Relaxed surfaces of Ni5AsZn3Ga (P4mm)

Miller indices refer to the conventional cell with roughly a = 3.8 Å, c = 8.9 Å. A slab's termination, or an adsorbate's site, needn't be the most stable one. Unless it was free, the lattice is the bulk crystal's, which may come from another functional.

A (001) slab (1 As, 1 Ga, 5 Ni and 3 Zn atoms), relaxed in RPBE with the first 2 atoms held:
10
Lattice="3.7779 0 0 0 3.7779 0 0 0 21.0153" pbc="T T F"
Zn 0 0 10.466
Zn 1.889 1.889 10.527
Zn 0 0 7.014
Ga 1.889 1.889 7.057
Ni 1.889 0 8.733
Ni 0 1.889 8.733
Ni 1.889 0 12.26
Ni 0 1.889 12.26
As 0 0 13.86
Ni 1.889 1.889 13.906

A (001) slab with H added as an adsorbate (2 As, 2 Ga, 1 H, 10 Ni and 6 Zn atoms), relaxed in RPBE with the first 12 atoms held:
21
Lattice="3.7779 3.7779 0 -3.7779 3.7779 0 0 0 21.0153" pbc="T T F"
As 0 0 5.905
Ni -1.889 1.889 5.859
Ni 1.889 1.889 5.859
As 0 3.778 5.905
Ni 0 1.889 7.506
Ni -1.889 3.778 7.506
Ni 1.889 3.778 7.506
Ni 0 5.667 7.506
Zn -1.889 1.889 9.238
Zn 1.889 1.889 9.238
Zn 0 0 9.299
Zn 0 3.778 9.299
Ni 0.033 1.889 11.044
Ni 1.889 3.745 11.044
Ni -1.889 3.811 11.044
Ni -0.033 5.667 11.044
Ga -1.89 1.889 12.666
Zn -0.001 3.778 12.666
Zn 3.777 3.778 12.666
Ga 1.889 1.889 12.8
H 1.887 1.889 14.39

A (001) slab with H added as an adsorbate (2 As, 2 Ga, 1 H, 10 Ni and 6 Zn atoms), relaxed in RPBE with the first 12 atoms held:
21
Lattice="3.7779 3.7779 0 -3.7779 3.7779 0 0 0 21.0153" pbc="T T F"
Zn 0 0 5.764
Ga -1.889 1.889 5.807
Ga 1.889 1.889 5.807
Zn 0 3.778 5.764
Ni 0 1.889 7.483
Ni -1.889 3.778 7.483
Ni 1.889 3.778 7.483
Ni 0 5.667 7.483
Zn 0 0 9.216
Zn 0 3.778 9.216
Zn -1.889 1.889 9.277
Zn 1.889 1.889 9.277
Ni -0.017 1.881 11.015
Ni -1.889 3.772 10.964
Ni 0.014 5.659 11.001
Ni 1.889 3.804 11.051
As -3.736 3.739 12.621
As -0.037 3.752 12.62
Ni -1.884 5.635 12.614
Ni -1.901 1.982 12.814
H -1.915 2.031 14.314

A (001) slab with H added as an adsorbate (2 As, 2 Ga, 1 H, 10 Ni and 6 Zn atoms), relaxed in RPBE with the first 12 atoms held:
21
Lattice="3.7779 3.7779 0 -3.7779 3.7779 0 0 0 21.0153" pbc="T T F"
As 0 0 5.905
Ni -1.889 1.889 5.859
Ni 1.889 1.889 5.859
As 0 3.778 5.905
Ni 0 1.889 7.506
Ni -1.889 3.778 7.506
Ni 1.889 3.778 7.506
Ni 0 5.667 7.506
Zn -1.889 1.889 9.238
Zn 1.889 1.889 9.238
Zn 0 0 9.299
Zn 0 3.778 9.299
Ni 0 1.846 11.049
Ni -1.932 3.778 11.049
Ni 1.932 3.778 11.049
Ni 0 5.709 11.049
Ga -1.889 1.889 12.616
Ga 1.889 1.889 12.616
Zn 0 3.778 12.682
Zn 0 0 13.036
H 0 0 14.607
